Relaxed surfaces of TiSiPt (F-43m)

Miller indices refer to the conventional cell with roughly a = 5.8 Å. A slab's termination, or an adsorbate's site, needn't be the most stable one. Unless it was free, the lattice is the bulk crystal's, which may come from another functional.

A (111) slab (5 Pt, 5 Si and 5 Ti atoms), relaxed in PBEsol with the first 7 atoms held:
15
Lattice="4.1301 0 0 -2.065 3.5768 0 0 0 29.8749" pbc="T T F"
Pt 0 0 11.565
Ti 0 2.385 12.408
Si 0 0 14.094
Pt 0 2.385 14.937
Ti 2.065 1.192 15.78
Si 0 2.385 17.467
Pt 2.065 1.192 18.31
Si 0 2.385 7.713
Pt 2.065 1.192 8.245
Ti 0 0 9.01
Si 2.065 1.192 10.75
Ti 0 0 19.145
Si 2.065 1.192 20.867
Pt 0 0 21.679
Ti 0 2.385 22.411

A (511) slab (10 Pt, 10 Si and 10 Ti atoms), relaxed in PBEsol with the first 12 atoms held:
30
Lattice="4.1301 0 0 -2.065 10.7303 0 0 0 25.3786" pbc="T T F"
Si 2.065 1.987 10.722
Pt 2.065 8.346 11.003
Ti 0 3.974 11.284
Si 2.065 5.961 11.846
Pt 0 1.59 12.127
Ti 0 7.948 12.408
Si 2.065 9.935 12.97
Pt 0 5.564 13.251
Ti 2.065 1.192 13.532
Si 0 3.179 14.094
Pt 0 9.538 14.375
Ti 2.065 5.166 14.656
Si 0 1.376 7.765
Ti 2.065 2.978 7.75
Pt 0 7.027 7.833
Si 0 4.646 8.468
Pt 2.065 0.538 8.783
Ti 2.065 6.733 9.085
Si 0 8.838 9.509
Pt 2.065 4.354 9.917
Ti 2.065 10.704 10.141
Si 0 7.182 15.241
Pt 2.065 2.761 15.447
Ti 2.065 9.154 15.818
Si 2.065 0.447 16.398
Pt 2.065 6.762 16.599
Ti 0 2.62 16.936
Si 2.065 4.315 17.414
Pt 0 0.169 17.586
Ti 0 5.856 17.734

A (331) slab (10 Pt, 10 Si and 10 Ti atoms), relaxed in PBEsol with the first 12 atoms held:
30
Lattice="4.1301 0 0 2.065 9.0013 0 0 0 27.4297" pbc="T T F"
Si 4.13 3.79 11.37
Pt 2.065 2.369 11.705
Ti 4.13 0.948 12.04
Si 2.065 7.106 12.71
Pt 4.13 5.685 13.045
Ti 2.065 4.264 13.38
Si 2.065 1.421 14.05
Pt 0 0 14.385
Ti 4.13 7.58 14.72
Si 4.13 4.738 15.39
Pt 2.065 3.316 15.725
Ti 4.13 1.895 16.06
Si 4.13 2.541 7.702
Pt 2.065 1.293 7.865
Ti 2.065 8.816 8.027
Si 2.065 6.068 8.825
Pt 4.13 4.711 9.031
Ti 2.065 3.321 9.308
Si 2.065 0.424 10.084
Pt 2.065 8.048 10.391
Ti 4.13 6.625 10.693
Si 2.065 8.083 16.752
Pt 4.13 6.676 17.046
Ti 2.065 5.258 17.348
Si 2.065 2.298 18.091
Pt 4.13 0.923 18.431
Ti 4.13 8.481 18.776
Si 4.13 5.524 19.306
Pt 2.065 4.209 19.584
Ti 4.13 2.867 20.006

A (100) slab (10 Pt, 10 Si and 10 Ti atoms), relaxed in PBEsol:
30
Lattice="5.8408 0 0 0 5.8408 0 0 0 29.302" pbc="T T F"
Pt 1.46 4.381 7.711
Si 2.941 0.021 8.841
Ti 5.652 0.188 8.785
Ti 3.109 2.732 8.785
Si 5.82 2.9 8.841
Pt 1.46 1.46 10.292
Pt 4.381 4.381 10.293
Ti 2.925 0.005 11.736
Si 5.835 0.006 11.722
Si 2.926 2.915 11.722
Ti 5.836 2.915 11.736
Pt 4.381 1.46 13.196
Pt 1.46 4.381 13.18
Ti 0.005 0 14.651
Si 2.919 0 14.651
Si 0.001 2.92 14.651
Ti 2.915 2.92 14.651
Pt 1.46 1.46 16.122
Pt 4.381 4.381 16.106
Si 2.926 2.926 17.58
Ti 5.836 2.926 17.566
Ti 2.925 5.836 17.566
Si 5.835 5.835 17.58
Pt 4.381 1.46 19.009
Pt 1.46 4.381 19.01
Si 5.82 2.941 20.461
Ti 3.109 3.109 20.517
Ti 5.652 5.653 20.517
Si 2.941 5.82 20.461
Pt 1.46 1.46 21.591

A (310) slab (12 Pt, 12 Si and 12 Ti atoms), relaxed in PBEsol:
36
Lattice="5.8408 0 0 0 9.2351 0 0 0 24.8586" pbc="T T F"
Pt 4.453 1.732 7.541
Ti 2.61 6.865 7.469
Si 0.123 6.615 7.556
Ti 0.2 9.114 8.244
Si 2.902 0.037 8.292
Pt 1.481 4.697 8.361
Si 0.064 2.804 9.152
Ti 2.913 2.759 9.175
Pt 4.34 7.42 9.233
Si 2.927 5.548 10.096
Ti 5.816 5.535 10.122
Pt 1.452 0.939 10.166
Pt 4.358 3.696 11.022
Si 5.836 8.321 11.049
Ti 2.898 8.315 11.067
Si 2.909 1.86 11.978
Ti 5.817 1.862 11.975
Pt 1.453 6.457 11.961
Pt 4.374 0.007 12.898
Ti 2.896 4.602 12.883
Si 5.83 4.605 12.88
Pt 1.438 2.768 13.836
Si 2.915 7.378 13.81
Ti 5.818 7.384 13.792
Ti 2.895 0.93 14.737
Pt 4.372 5.525 14.692
Si 0.007 0.917 14.763
Pt 1.42 8.28 15.626
Si 2.984 3.661 15.707
Ti 5.834 3.705 15.683
Pt 4.401 1.767 16.498
Si 5.823 6.427 16.567
Ti 3.12 6.586 16.614
Pt 1.533 4.733 17.317
Si 3.044 9.085 17.303
Ti 5.53 8.834 17.39

A (311) slab (9 Pt, 9 Si and 9 Ti atoms), relaxed in PBEsol with the first 12 atoms held:
27
Lattice="4.1301 0 0 -2.065 6.849 0 0 0 30.1094" pbc="T T F"
Ti 2.065 0.623 12.193
Pt 0 4.981 12.633
Si 0 2.491 13.073
Ti 2.065 4.358 13.954
Pt 2.065 1.868 14.394
Si 0 6.226 14.835
Ti 0 1.245 15.715
Pt 2.065 5.604 16.155
Si 2.065 3.113 16.596
Ti 0 4.981 17.476
Pt 0 2.491 17.916
Si 0 0 18.357
Pt 2.065 0.7 7.561
Si 0 5.171 8.014
Ti 0 0.067 8.662
Pt 2.065 4.446 9.129
Si 2.065 1.993 9.589
Ti 0 3.733 10.414
Pt 0 1.252 10.892
Si 2.065 5.614 11.328
Ti 2.065 1.883 19.217
Pt 0 6.216 19.647
Si 0 3.787 20.149
Ti 2.065 5.729 21.113
Pt 2.065 3.178 21.404
Si 2.065 0.608 21.807
Ti 0 2.106 22.355

A (210) slab (20 Pt, 20 Si and 20 Ti atoms), relaxed in PBEsol with the first 22 atoms held:
60
Lattice="7.1535 0 0 -2.3845 10.6638 0 0 0 27.7604" pbc="T T F"
Ti 4.769 1.066 11.921
Si 5.961 3.732 11.921
Ti 0 6.398 11.921
Si 1.192 9.064 11.921
Pt 3.577 3.199 12.574
Pt -1.192 8.531 12.574
Si 0 0 13.227
Ti 1.192 2.666 13.227
Si 2.385 5.332 13.227
Ti 3.577 7.998 13.227
Pt 0 4.799 13.88
Pt 2.385 10.131 13.88
Si 3.577 1.6 14.533
Ti 4.769 4.266 14.533
Si -1.192 6.931 14.533
Ti 0 9.597 14.533
Pt 1.192 1.066 15.186
Pt 3.577 6.398 15.186
Ti 5.961 0.533 15.839
Si 0 3.199 15.839
Ti 1.192 5.865 15.839
Si 2.385 8.531 15.839
Pt 5.901 2.002 7.59
Ti 3.488 1.437 8.017
Si 4.753 4.03 8.124
Si 0.015 9.596 8.078
Ti -0.688 7.133 8.209
Pt 2.422 3.654 8.747
Pt 4.77 9.022 8.742
Ti 2.223 8.447 9.22
Si 5.943 0.396 9.343
Ti 0.011 3.207 9.323
Si 1.273 5.818 9.296
Pt -1.173 5.347 9.93
Pt 3.574 0.001 10.033
Si 2.374 2.118 10.63
Ti 3.597 4.809 10.6
Si 4.749 7.452 10.575
Ti -1.219 10.131 10.621
Pt 0.003 1.599 11.277
Pt 2.395 6.943 11.266
Pt 4.76 2.68 16.494
Pt 0.01 8.003 16.478
Ti 4.778 7.468 17.13
Si -1.182 10.094 17.141
Ti 2.393 2.133 17.163
Si 3.561 4.79 17.168
Pt 3.569 9.613 17.729
Pt 1.199 4.263 17.836
Si 4.642 0.969 18.416
Ti 5.965 3.766 18.447
Si -0.054 6.419 18.45
Ti 1.237 8.858 18.549
Pt 2.326 0.432 19.012
Pt 4.722 5.9 19.003
Ti 2.218 5.868 19.537
Si 1.04 2.438 19.601
Si 3.566 8.044 19.715
Ti 4.702 10.478 19.751
Pt 5.912 1.986 20.154

A (221) slab (11 Pt, 11 Si and 11 Ti atoms), relaxed in PBEsol with the first 13 atoms held:
33
Lattice="4.1301 0 0 0 12.3902 0 0 0 25.4081" pbc="T T F"
Pt 0 11.702 10.757
Si 0 4.13 11.244
Ti 2.065 10.325 11.244
Pt 2.065 2.753 11.731
Ti 0 1.377 12.217
Si 2.065 7.572 12.217
Pt 0 6.195 12.704
Ti 2.065 4.818 13.191
Si 0 11.014 13.191
Pt 2.065 9.637 13.678
Si 2.065 2.065 14.164
Ti 0 8.26 14.164
Pt 0 0.688 14.651
Si 0 2.485 7.705
Pt 2.065 1.247 8.004
Ti 0 12.179 8.337
Si 2.065 6.052 8.68
Pt 0 4.759 8.854
Ti 2.065 3.39 9.236
Si 0 9.576 9.415
Pt 2.065 8.257 9.789
Ti 0 6.899 10.227
Si 2.065 0.644 10.32
Ti 2.065 11.72 15.098
Si 0 5.454 15.175
Pt 2.065 4.082 15.634
Ti 0 2.707 16.127
Si 2.065 8.897 16.13
Pt 0 7.553 16.598
Ti 2.065 6.193 16.974
Si 0 12.184 17.011
Pt 2.065 10.927 17.442
Ti 0 9.629 17.993

A (531) slab (11 Pt, 11 Si and 11 Ti atoms), relaxed in PBEsol with the first 12 atoms held:
33
Lattice="7.1535 0 0 -1.1923 7.0534 0 0 0 25.3132" pbc="T T F"
Ti 3.577 5.441 11.052
Pt 3.577 0.605 11.299
Si 2.385 2.821 11.546
Ti 1.192 0.202 12.04
Pt 0 2.418 12.286
Si 5.961 4.635 12.533
Ti 4.769 2.015 13.027
Pt 3.577 4.232 13.274
Si 2.385 6.449 13.52
Ti 1.192 3.829 14.014
Pt 0 6.046 14.261
Si 0 1.209 14.508
Pt 2.37 0.236 7.613
Si 1.19 2.312 7.86
Ti 5.875 6.86 8.109
Pt 6.001 2.123 8.428
Si 4.78 4.361 8.593
Ti 3.608 1.81 9.065
Pt 2.386 3.996 9.316
Si 1.214 6.137 9.674
Ti -0.016 3.621 10.047
Pt 5.963 5.841 10.342
Si 5.956 0.979 10.572
Ti 4.768 5.653 14.983
Pt 4.744 0.844 15.2
Si 3.527 2.975 15.54
Ti 2.393 0.254 16.119
Pt 1.177 2.569 16.223
Si -0.053 4.793 16.463
Ti 5.955 2.129 16.979
Pt 4.743 4.397 17.085
Si 3.547 6.655 17.373
Ti 2.219 4.486 17.567

A (210) slab (20 Pt, 20 Si and 20 Ti atoms), relaxed in PBEsol:
60
Lattice="5.8408 0 0 0 13.0604 0 0 0 27.7604" pbc="T T F"
Pt 4.406 1.893 7.552
Ti 0.142 0.022 8.019
Si 2.956 13.034 8.018
Si 0.116 6.655 8.215
Ti 2.612 6.93 8.17
Pt 4.458 11.138 8.734
Pt 1.463 4.642 8.752
Ti 0.161 9.062 9.232
Ti 2.883 2.615 9.32
Si 0.052 2.671 9.296
Si 2.961 9.232 9.328
Pt 1.434 0.657 10.005
Pt 4.335 7.218 9.999
Si 2.913 5.248 10.597
Ti 5.802 5.236 10.624
Si 0.021 11.73 10.601
Ti 2.92 11.749 10.585
Pt 4.353 3.283 11.262
Pt 1.442 9.806 11.286
Si 2.914 1.309 11.934
Ti 5.814 1.321 11.923
Ti 2.887 7.841 11.94
Si 5.828 7.85 11.923
Pt 1.44 5.877 12.574
Pt 4.379 12.404 12.558
Ti 2.896 3.921 13.222
Si 5.822 3.921 13.229
Si 2.912 10.457 13.233
Ti 5.83 10.45 13.234
Pt 1.444 1.959 13.88
Pt 4.365 8.489 13.881
Si 2.902 6.527 14.532
Ti 5.816 6.527 14.538
Ti 2.909 13.058 14.526
Si 5.832 13.052 14.528
Pt 4.36 4.571 15.187
Pt 1.459 11.105 15.202
Si 2.907 2.598 15.837
Ti 5.807 2.607 15.821
Ti 2.894 9.127 15.838
Si 5.835 9.14 15.826
Pt 4.362 0.643 16.475
Pt 1.433 7.165 16.498
Ti 2.881 5.212 17.137
Si 5.834 5.2 17.163
Ti 0 11.76 17.175
Si 2.941 11.779 17.16
Pt 1.415 3.231 17.761
Pt 4.354 9.792 17.755
Si 0.041 1.217 18.433
Ti 5.803 7.834 18.44
Ti 3.081 1.386 18.528
Si 2.972 7.777 18.465
Pt 4.384 5.806 19.008
Pt 1.537 12.371 19.026
Si 3.036 3.794 19.546
Ti 5.532 3.518 19.591
Ti 3.062 10.426 19.741
Si 0.036 10.475 19.743
Pt 1.485 8.555 20.209

A (211) slab (10 Pt, 10 Si and 10 Ti atoms), relaxed in PBEsol with the first 9 atoms held:
30
Lattice="4.1301 0 0 0 10.1166 0 0 0 26.6225" pbc="T T F"
Pt 0 0.843 12.119
Ti 0 3.372 12.119
Si 0 8.43 12.119
Ti 2.065 0 13.311
Si 2.065 5.058 13.311
Pt 2.065 7.587 13.311
Si 0 1.686 14.503
Pt 0 4.215 14.503
Ti 0 6.744 14.503
Si 0 2.131 7.914
Ti 2.065 3.684 8.468
Pt 2.065 1.065 8.65
Si 2.065 8.675 8.872
Ti 0 0.067 9.692
Si 0 5.096 9.747
Pt 0 7.661 9.742
Pt 2.065 4.218 10.95
Ti 2.065 6.734 10.889
Si 2.065 1.733 10.982
Pt 2.065 0.846 15.692
Ti 2.065 3.365 15.685
Si 2.065 8.437 15.708
Si 0 5.085 16.903
Pt 0 7.585 16.888
Ti 0 10.097 16.856
Ti 2.065 6.754 18.015
Si 2.065 1.67 18.121
Pt 2.065 4.246 18.06
Pt 0 0.939 19.115
Ti 0 3.376 19.121

A (210) slab (10 Pt, 10 Si and 10 Ti atoms), relaxed in PBEsol with the first 12 atoms held:
30
Lattice="5.8408 0 0 -2.9204 6.5302 0 0 0 27.1074" pbc="T T F"
Ti 0 1.306 11.268
Si 2.92 1.306 11.268
Pt 1.46 5.877 11.921
Si 0 3.918 12.574
Ti 2.92 3.918 12.574
Pt 1.46 1.959 13.227
Si 0 0 13.88
Ti 2.92 0 13.88
Pt -1.46 4.571 14.533
Ti 0 2.612 15.186
Si 2.92 2.612 15.186
Pt 4.381 0.653 15.839
Ti 5.564 0.385 7.521
Si 3.081 0.096 7.566
Pt 1.525 4.613 8.103
Ti 3.08 2.535 8.569
Si 0.062 2.679 8.672
Pt 1.454 0.668 9.338
Si 2.951 5.225 9.941
Ti 0.006 5.21 9.962
Pt 4.369 3.27 10.62
Si 0.01 5.242 16.503
Ti 2.914 5.227 16.508
Pt 1.441 3.272 17.118
Si 0.074 1.249 17.804
Ti 2.923 1.338 17.782
Pt -1.415 5.842 18.38
Ti 0.156 3.922 19.109
Si 2.979 3.928 19.105
Pt 4.449 2.013 19.563

A (110) slab (8 Pt, 8 Si and 8 Ti atoms), relaxed in PBEsol:
24
Lattice="4.1301 0 0 0 5.8408 0 0 0 29.1553" pbc="T T F"
Ti 0 5.779 7.321
Pt 2.065 1.409 7.48
Si 0 2.756 7.481
Si 2.065 0.007 9.421
Ti 2.065 2.973 9.418
Pt 0 4.43 9.42
Ti 0 0.033 11.479
Pt 2.065 1.483 11.48
Si 0 2.945 11.49
Si 2.065 0.028 13.546
Ti 2.065 2.949 13.544
Pt 0 4.412 13.547
Ti 0 0.029 15.612
Pt 2.065 1.491 15.609
Si 0 2.948 15.609
Si 2.065 0.024 17.665
Ti 2.065 2.953 17.677
Pt 0 4.404 17.675
Ti 0 0.053 19.737
Pt 2.065 1.51 19.736
Si 0 2.927 19.734
Pt 0 4.33 21.675
Si 2.065 5.677 21.674
Ti 2.065 2.859 21.834

A (100) slab (5 Pt, 5 Si and 5 Ti atoms), relaxed in PBEsol with the first 6 atoms held:
15
Lattice="4.1301 0 0 0 4.1301 0 0 0 27.8418" pbc="T T F"
Pt 2.065 0 11.731
Ti 0 0 13.191
Si 2.065 2.065 13.191
Pt 0 2.065 14.651
Si 0 0 16.111
Ti 2.065 2.065 16.111
Ti 0 0 7.328
Si 2.065 2.065 7.361
Pt 0 2.065 8.838
Si 0 0 10.263
Ti 2.065 2.065 10.282
Pt 2.065 0 17.558
Ti 0 0 18.996
Si 2.065 2.065 19.08
Pt 0 2.065 20.306

A (221) slab (22 Pt, 22 Si and 22 Ti atoms), relaxed in PBEsol with the first 24 atoms held:
66
Lattice="8.2602 0 0 0 12.3902 0 0 0 24.9214" pbc="T T F"
Pt 2.065 2.753 10.757
Pt 6.195 2.753 10.757
Ti 0 1.377 11.244
Ti 4.13 1.377 11.244
Si 2.065 7.572 11.244
Si 6.195 7.572 11.244
Pt 0 6.195 11.731
Pt 4.13 6.195 11.731
Ti 2.065 4.818 12.217
Ti 6.195 4.818 12.217
Si 0 11.014 12.217
Si 4.13 11.014 12.217
Pt 2.065 9.637 12.704
Pt 6.195 9.637 12.704
Si 2.065 2.065 13.191
Si 6.195 2.065 13.191
Ti 0 8.26 13.191
Ti 4.13 8.26 13.191
Pt 0 0.688 13.678
Pt 4.13 0.688 13.678
Si 0 5.507 14.164
Si 4.13 5.507 14.164
Ti 2.065 11.702 14.164
Ti 6.195 11.702 14.164
Si 2.094 5.995 7.731
Si 6.151 6.015 7.73
Ti 6.181 10.949 7.82
Pt 4.129 4.672 7.986
Pt 8.249 4.865 7.987
Ti 6.31 3.338 8.229
Ti 1.934 3.31 8.253
Si 4.114 9.576 8.412
Si 8.255 9.58 8.397
Ti 4.101 1.932 8.668
Pt 6.177 8.246 8.831
Pt 2.066 8.261 8.828
Si 1.999 0.665 9.257
Si 6.258 0.719 9.317
Ti 4.119 6.903 9.254
Ti 8.255 6.963 9.291
Pt 4.131 11.737 9.705
Pt 8.249 11.731 9.73
Ti 2.07 10.37 10.224
Si 0.005 4.128 10.299
Si 4.119 4.134 10.326
Ti 6.179 10.337 10.326
Pt 2.064 4.139 14.625
Pt 6.196 4.138 14.623
Ti 0.001 2.754 15.101
Ti 4.13 2.756 15.099
Si 2.065 8.871 15.177
Si 6.195 8.869 15.181
Pt 0.001 7.524 15.638
Pt 4.13 7.523 15.638
Ti 2.065 6.108 16.16
Ti 6.196 6.107 16.159
Si 0 12.351 16.193
Si 4.13 12.351 16.192
Pt 2.065 10.945 16.476
Pt 6.195 10.946 16.476
Ti 0 9.649 17.002
Ti 4.13 9.647 17.002
Si 2.065 3.372 17.052
Si 6.196 3.372 17.051
Pt 0 2.129 17.367
Pt 4.13 2.129 17.364
